Relaxed structures: P21212 Pd7Se4(110) on Im-3m W(110)

1 cell of Pd7Se4(110) on 9 of W(110), with [001] along [1-13]; the film is strained by +0.0% and −4.0% in the plane and +3.2% along its normal. The learned potential PET-MAD placed the film on the substrate, for up to three pairs of terminations. DFT then relaxed up to 6 Å on each side of the interface, with the rest of the substrate held and the rest of the film rigid, and the same atoms of each slab alone.

The interface (28 Pd, 16 Se and 54 W atoms), relaxed in r2SCAN+rVV10:
98
Lattice="0.9119 5.1584 0 -11.8545 2.5792 0 0 0 38.4" pbc="T T F"
W -4.558 1.292 7.47
W -1.823 1.292 7.47
W -10.942 3.872 7.47
W -8.206 3.872 7.47
W -5.47 3.872 7.47
W -2.735 3.871 7.47
W 0.001 3.872 7.47
W -9.118 6.451 7.47
W -6.382 6.451 7.47
W 0.001 0.001 9.622
W -9.118 2.58 9.622
W -6.382 2.58 9.622
W -3.646 2.58 9.622
W -0.911 2.58 9.622
W -10.029 5.16 9.622
W -7.294 5.16 9.622
W -4.558 5.16 9.622
W -1.822 5.16 9.622
W -4.559 1.29 11.85
W -1.824 1.29 11.85
W -10.943 3.869 11.85
W -8.207 3.869 11.85
W -5.471 3.869 11.85
W -2.736 3.869 11.85
W 0 3.869 11.85
W -9.119 6.448 11.85
W -6.383 6.448 11.85
W -11.845 2.581 14.097
W -9.121 2.589 14.092
W -6.38 2.585 14.075
W -3.639 2.584 14.073
W -0.898 2.581 14.092
W -10.03 5.165 14.096
W -7.295 5.166 14.081
W -4.553 5.163 14.076
W -1.806 5.16 14.082
W -4.549 1.293 16.293
W -1.805 1.314 16.315
W -8.198 3.869 16.317
W -5.463 3.88 16.292
W -2.713 3.875 16.294
W -9.109 6.444 16.34
W -6.373 6.446 16.309
W -10.941 3.883 16.367
W 0.026 3.893 16.365
W -3.635 2.645 18.447
W -9.087 2.551 18.51
W -6.305 2.571 18.488
W -7.26 5.133 18.54
W -4.552 5.153 18.518
W -1.849 5.218 18.5
W -11.823 2.594 18.562
W -0.887 2.642 18.635
W -9.985 5.162 18.572
Se -1.872 1.178 20.565
Pd -4.62 1.472 20.575
Pd -2.778 3.763 20.614
Se -8.385 3.961 20.644
Pd -6.538 6.73 20.591
Pd -5.761 4.093 20.729
Se 0.48 3.2 20.769
Pd -9.275 6.968 20.822
Pd -10.297 4.134 22.378
Se -4.107 4.894 22.401
Pd 0.206 5.096 22.426
Pd -7.736 5.483 22.801
Pd -6.229 1.769 23.012
Pd -3.71 2.67 23.26
Se -9.59 2.286 23.877
Se -0.476 1.903 24.035
Se -6.687 3.713 24.343
Pd -1.607 4.044 24.283
Pd -10.539 6.071 24.383
Pd -4.65 4.903 24.913
Se -3.48 1.02 25.03
Pd -8.929 4.079 25.467
Pd -7.364 1.868 25.838
Pd -0.844 0.396 25.955
Pd -2.413 2.636 26.488
Se -7.817 5.535 27.103
Pd -4.923 1.37 27.21
Se -4.425 3.973 27.179
Pd -10.256 6.065 27.241
Se -10.619 3.461 27.261
Se -0.845 4.031 27.71
Pd -6.787 3.495 28.003
Pd -2.615 0.96 28.78
Pd -9.048 2.236 28.816
Pd -0.113 1.951 29.034
Se -6.216 1.532 29.354
Pd -3.927 4.688 29.535
Pd -7.067 5.262 30.065
Pd -9.858 5.808 30.228
Pd -1.226 4.008 30.413
Se -0.117 0.098 30.639
Se -3.195 2.553 30.553
Se -8.698 3.675 30.808
Pd -5.65 3.11 30.996

The strained slab of P21212 Pd7Se4(110) alone (28 Pd and 16 Se atoms), relaxed in r2SCAN+rVV10:
44
Lattice="0.9119 5.1584 0 -11.8545 2.5792 0 0 0 24" pbc="T T F"
Se -8.725 3.257 6.632
Se -2.156 1.314 7.011
Pd -6.471 6.365 6.986
Pd -4.448 2.033 7.116
Se 0.516 3.447 7.092
Pd -1.91 3.735 7.571
Pd -6.644 3.776 7.714
Se -4.368 4.794 7.735
Pd -9.091 6.684 7.752
Pd -10.218 4.296 8.502
Pd -0.709 0.177 8.685
Pd -6.017 1.489 9.302
Pd -3.785 3.061 9.538
Pd -7.534 5.56 9.779
Se -9.613 2.512 10.136
Se -0.456 2.02 10.393
Se -6.39 3.532 10.557
Pd -1.565 4.199 10.577
Pd -10.494 6.173 10.554
Se -3.514 1.212 11.161
Pd -4.596 4.994 11.255
Pd -8.875 4.154 11.762
Pd -7.266 1.888 12.113
Pd -0.746 0.416 12.23
Pd -2.315 2.656 12.763
Se -7.718 5.556 13.377
Pd -4.825 1.39 13.484
Se -10.521 3.481 13.536
Se -4.327 3.993 13.454
Pd -10.158 6.085 13.516
Se -0.747 4.051 13.985
Pd -6.689 3.515 14.277
Pd -2.516 0.98 15.055
Pd -8.95 2.256 15.091
Pd -0.015 1.971 15.309
Se -6.118 1.552 15.629
Pd -3.829 4.709 15.809
Pd -6.968 5.282 16.34
Pd -9.76 5.828 16.503
Pd -1.128 4.028 16.688
Se -3.096 2.573 16.828
Se -0.019 0.119 16.914
Se -8.6 3.696 17.082
Pd -5.552 3.13 17.27

The interface (28 Pd, 16 Se and 54 W atoms), relaxed in r2SCAN+rVV10:
98
Lattice="0.9119 5.1584 0 -11.8545 2.5792 0 0 0 38.4" pbc="T T F"
W -4.558 1.292 7.335
W -1.823 1.292 7.335
W -10.942 3.872 7.335
W -8.206 3.872 7.335
W -5.47 3.872 7.335
W -2.735 3.871 7.335
W 0.001 3.872 7.335
W -9.118 6.451 7.335
W -6.382 6.451 7.335
W 0.001 0.001 9.486
W -9.118 2.58 9.486
W -6.382 2.58 9.486
W -3.646 2.58 9.486
W -0.911 2.58 9.486
W -10.029 5.16 9.486
W -7.294 5.16 9.486
W -4.558 5.16 9.486
W -1.822 5.16 9.486
W -4.559 1.29 11.714
W -1.824 1.29 11.714
W -10.943 3.869 11.714
W -8.207 3.869 11.714
W -5.471 3.869 11.714
W -2.736 3.869 11.714
W 0 3.869 11.714
W -9.119 6.448 11.714
W -6.383 6.448 11.714
W -9.123 2.583 13.943
W -6.379 2.58 13.933
W -10.036 5.161 13.947
W -7.295 5.159 13.944
W -4.546 5.157 13.946
W -0.001 0.003 13.96
W -3.639 2.58 13.955
W -0.913 2.581 13.963
W -1.817 5.157 13.956
W -6.379 6.451 16.145
W -4.545 1.301 16.164
W -1.824 1.295 16.222
W -10.941 3.863 16.201
W -8.208 3.865 16.164
W -5.454 3.884 16.168
W -2.728 3.879 16.226
W 0 3.856 16.198
W -9.119 6.428 16.188
W -6.324 2.579 18.282
W -9.07 2.527 18.362
W -10.035 5.141 18.413
W -7.263 5.157 18.389
W -4.558 5.234 18.375
W -1.831 5.197 18.401
W -10.929 7.676 18.382
W -3.662 2.586 18.481
W -0.903 2.625 18.452
Se -11.562 4.007 20.418
Se -8.279 3.961 20.405
Pd -5.629 3.933 20.453
Pd -9.414 6.694 20.536
Pd -6.4 6.71 20.457
Se -2.394 3.118 20.638
Pd -3.298 5.42 20.745
Pd -0.426 4.659 20.779
Se -5.42 1.998 22.101
Pd -10.766 5.226 22.383
Pd -7.792 5.442 22.387
Pd -2.583 1.491 22.582
Pd -9.039 3.04 22.689
Pd -4.113 3.703 23.236
Se -9.528 6.661 23.893
Pd -0.174 4.618 24.003
Se -0.65 2.02 24.081
Se -6.129 4.949 24.101
Pd -6.726 2.393 24.172
Se -2.559 5.134 24.393
Pd -8.533 4.67 25.009
Pd -4.261 1.959 25.549
Pd -10.833 3.309 25.523
Pd -1.94 3.25 25.923
Pd -5.694 5.897 26.408
Se -7.824 2.859 26.469
Se -4.673 3.775 27.084
Pd 0.137 4.598 27.07
Pd -8.635 6.498 27.082
Se -10.539 5.064 27.166
Se -1.793 1.535 27.642
Pd -2.83 5.218 27.685
Pd -7.063 4.355 28.286
Pd -5.504 2.033 28.584
Pd -10.888 3.252 28.779
Pd -0.47 2.98 29.2
Pd -2.984 1.77 29.848
Se -8.847 3.905 30.012
Se -2.426 4.331 30.03
Se -5.889 5.77 30.04
Pd -8.39 6.322 29.977
Pd -4.722 3.742 30.547
Se -10.736 6.883 30.483
Pd -7.071 2.735 31.107

The strained slab of P21212 Pd7Se4(110) alone (28 Pd and 16 Se atoms), relaxed in r2SCAN+rVV10:
44
Lattice="0.9119 5.1584 0 -11.8545 2.5792 0 0 0 24" pbc="T T F"
Se -7.949 4.623 6.104
Pd -9.29 6.546 6.758
Pd -7.625 2.231 6.951
Se -11.296 3.492 7.093
Se -2.235 3.16 7.224
Pd -5.831 4.446 7.18
Pd -0.381 4.662 7.594
Pd -3.307 5.286 7.565
Se -5.492 2.148 8.065
Pd -10.714 5.244 8.685
Pd -7.791 5.483 8.698
Pd -2.534 1.532 9.037
Pd -9.111 3.129 9.106
Pd -4.181 3.652 9.537
Pd -6.638 2.355 10.294
Se -9.514 6.669 10.265
Pd -0.146 4.616 10.447
Se -6.132 5.027 10.404
Se -0.577 2.078 10.451
Se -2.591 5.124 10.736
Pd -8.511 4.701 11.354
Pd -4.241 1.982 11.882
Pd -10.813 3.331 11.856
Pd -1.92 3.273 12.256
Pd -5.673 5.919 12.741
Se -7.803 2.882 12.802
Se -4.653 3.797 13.417
Pd 0.157 4.621 13.403
Pd -8.615 6.52 13.415
Se -10.519 5.087 13.498
Se -1.773 1.558 13.975
Pd -2.81 5.24 14.017
Pd -7.043 4.378 14.619
Pd -5.484 2.055 14.917
Pd -10.868 3.275 15.112
Pd -0.45 3.003 15.533
Pd -2.964 1.792 16.181
Se -8.827 3.928 16.345
Pd -8.37 6.344 16.309
Se -2.406 4.354 16.362
Se -5.869 5.793 16.373
Se -10.715 6.906 16.815
Pd -4.702 3.764 16.88
Pd -7.051 2.757 17.439

The interface (28 Pd, 16 Se and 54 W atoms), relaxed in r2SCAN+rVV10:
98
Lattice="0.9119 5.1584 0 -11.8545 2.5792 0 0 0 38.4" pbc="T T F"
W -4.558 1.292 7.269
W -1.823 1.292 7.269
W -10.942 3.872 7.269
W -8.206 3.872 7.269
W -5.47 3.872 7.269
W -2.735 3.871 7.269
W 0.001 3.872 7.269
W -9.118 6.451 7.269
W -6.382 6.451 7.269
W 0.001 0.001 9.42
W -9.118 2.58 9.42
W -6.382 2.58 9.42
W -3.646 2.58 9.42
W -0.911 2.58 9.42
W -10.029 5.16 9.42
W -7.294 5.16 9.42
W -4.558 5.16 9.42
W -1.822 5.16 9.42
W -4.559 1.29 11.648
W -1.824 1.29 11.648
W -10.943 3.869 11.648
W -8.207 3.869 11.648
W -5.471 3.869 11.648
W -2.736 3.869 11.648
W 0 3.869 11.648
W -9.119 6.448 11.648
W -6.383 6.448 11.648
W -0.003 0.002 13.872
W -9.114 2.583 13.874
W -6.376 2.581 13.89
W -3.654 2.577 13.896
W -0.922 2.583 13.874
W -10.026 5.158 13.87
W -7.283 5.162 13.883
W -4.556 5.158 13.896
W -1.834 5.161 13.889
W -1.828 1.273 16.114
W -10.952 3.872 16.089
W -8.196 3.878 16.094
W -2.739 3.866 16.147
W 0.004 3.851 16.083
W -9.121 6.446 16.087
W -6.369 6.472 16.123
W -4.57 1.316 16.155
W -5.457 3.897 16.163
W -9.141 2.644 18.238
W -0.907 2.543 18.346
W -10.048 5.144 18.291
W -1.804 5.101 18.279
W -7.337 5.261 18.324
W -10.941 7.688 18.287
W -3.611 2.514 18.398
W -6.401 2.662 18.419
W -4.541 5.183 18.393
Pd -9.234 6.611 20.329
Se -4.886 3.536 20.363
Pd -8.283 3.79 20.387
Se -6.446 6.481 20.408
Pd -11.319 4.013 20.453
Pd -0.353 4.274 20.461
Se -1.914 2.128 20.658
Pd -2.877 5.634 20.668
Se -9.677 4.862 22.118
Pd -5.166 5.289 22.214
Pd -10.728 6.972 22.721
Pd -9.128 2.675 22.977
Pd -1.279 3.208 23.232
Se -2.567 5.22 23.208
Se -5.928 1.982 23.863
Se -0.355 1.085 24.05
Pd -4.108 3.534 24.005
Pd -7.077 4.076 23.994
Pd -10.183 4.866 24.603
Se -8.106 6.162 24.718
Pd -2.624 1.49 25.103
Pd -0.092 4.393 25.536
Pd -5.427 5.5 25.653
Pd -7.9 2.562 26.178
Se -1.441 2.893 26.795
Se -9.937 3.877 26.838
Pd -3.873 3.43 26.923
Pd -9.52 6.506 26.909
Se -3.336 5.974 26.985
Se -6.316 3.959 27.371
Pd -0.417 0.884 27.728
Pd -1.731 4.706 28.531
Pd -7.128 6.012 28.462
Pd -5.596 1.971 28.76
Pd -9.48 4.665 29.091
Se -10.855 6.689 29.136
Pd -0.656 2.529 29.885
Pd -3.534 3.264 29.997
Se -8.507 2.607 30.133
Pd -6.527 4.016 30.322
Se -2.465 1.105 30.439
Se -4.603 5.379 30.459
Pd -10.907 3.035 30.752
Pd -8.387 5.766 31.201

The strained slab of P21212 Pd7Se4(110) alone (28 Pd and 16 Se atoms), relaxed in r2SCAN+rVV10:
44
Lattice="0.9119 5.1584 0 -11.8545 2.5792 0 0 0 24" pbc="T T F"
Se -6.008 6.651 6.566
Pd -11.554 3.251 6.755
Se -4.837 3.687 6.945
Se -1.604 2.159 7.193
Pd -7.314 3.768 7.298
Pd -8.229 6.521 7.302
Se -9.699 4.613 7.402
Pd -1.213 4.777 7.5
Pd -3.872 1.826 8.231
Pd -5.184 5.486 8.544
Pd -10.619 6.538 8.672
Pd -9.369 3.084 9.285
Pd -1.131 2.865 9.582
Se -2.395 5.061 9.741
Se -0.027 0.765 10.179
Se -6.057 2.11 10.257
Pd -4.194 3.599 10.29
Pd -7.166 4.271 10.275
Pd -10.281 5.036 10.896
Se -8.252 6.371 10.896
Pd -2.595 1.501 11.455
Pd -0.075 4.433 11.811
Pd -5.409 5.539 11.928
Pd -7.882 2.602 12.454
Se -1.423 2.933 13.071
Se -9.92 3.916 13.114
Pd -3.856 3.469 13.199
Pd -9.503 6.545 13.185
Se -3.319 6.013 13.261
Se -6.298 3.998 13.646
Pd -0.4 0.923 14.003
Pd -7.11 6.051 14.738
Pd -1.713 4.745 14.807
Pd -5.579 2.01 15.035
Pd -9.463 4.705 15.366
Se -10.838 6.728 15.411
Pd -0.639 2.568 16.16
Pd -3.517 3.303 16.273
Se -8.49 2.647 16.408
Pd -6.51 4.055 16.597
Se -2.448 1.144 16.714
Se -4.586 5.418 16.735
Pd -10.89 3.075 17.027
Pd -8.37 5.806 17.477
